Relaxed point defects in Cu3PSe3S (Cm)

Each is one defect in a periodic cell, named by the atoms that it adds and removes. Nearby atoms may have rearranged, and its site needn't be the most stable one. Unless it was free, the lattice is the bulk crystal's, which may come from another functional.

One Cu vacancy (Cu23P8S8Se24), relaxed in r2SCAN:
63
Lattice="7.5149 0 -10.6687 -0.1159 -7.6949 -10.6617 -0.1159 7.6949 -10.6617" pbc="T T T"
Se 5.62 0 -27.982
Cu 3.553 0 -26.663
Cu 5.547 -1.817 -23.873
Cu 5.547 1.817 -23.873
Se 5.686 -3.837 -22.608
Se 5.686 3.837 -22.608
Se 1.891 0 -22.518
S 5.496 0 -22.549
Cu 3.595 -3.847 -21.323
P 3.754 0 -21.327
Cu 3.595 3.847 -21.323
Se 3.696 -1.839 -19.963
Se 3.696 1.839 -19.963
Cu 5.645 -5.646 -18.585
Cu 1.733 -1.82 -18.584
Cu 1.733 1.82 -18.584
Cu 5.645 5.646 -18.585
Cu 5.593 -2.037 -18.529
Cu 5.593 2.037 -18.529
Se 1.921 -3.839 -17.296
Se 5.741 0 -17.275
Se 1.921 3.839 -17.296
S 5.513 -3.859 -17.213
S 1.684 0 -17.239
S 5.513 3.859 -17.213
P 3.789 -3.852 -15.965
P -0.031 0 -15.984
Cu 3.635 0 -16.01
P 3.789 3.852 -15.965
Se 3.737 -5.698 -14.623
Se 3.75 -2.002 -14.633
Se -0.069 -1.847 -14.647
Se -0.069 1.847 -14.647
Se 3.75 2.002 -14.633
Se 3.737 5.698 -14.623
Cu 1.836 -2.041 -13.205
Cu 5.64 -1.802 -13.167
Cu 5.64 1.802 -13.167
Cu 1.836 2.041 -13.205
Cu 1.854 -5.693 -13.15
Cu 1.854 5.693 -13.15
Se 1.933 0 -11.965
S 1.746 -3.84 -11.862
S 1.746 3.84 -11.862
S 5.516 0 -11.831
Cu -0.1 0 -10.66
P 3.825 0 -10.669
P 0.034 -3.848 -10.586
P 0.034 3.848 -10.586
Se -0.014 -5.716 -9.403
Se -0.014 5.716 -9.403
Se -0.01 -1.977 -9.282
Se 3.798 -1.838 -9.306
Se 3.798 1.838 -9.306
Se -0.01 1.977 -9.282
Cu 1.906 -1.805 -7.862
Cu 1.906 1.805 -7.862
S 1.809 0 -6.524
Cu -0.044 -3.827 -5.329
P 0.089 0 -5.268
Cu -0.044 3.827 -5.329
Se 0.048 -1.843 -3.93
Se 0.048 1.843 -3.93
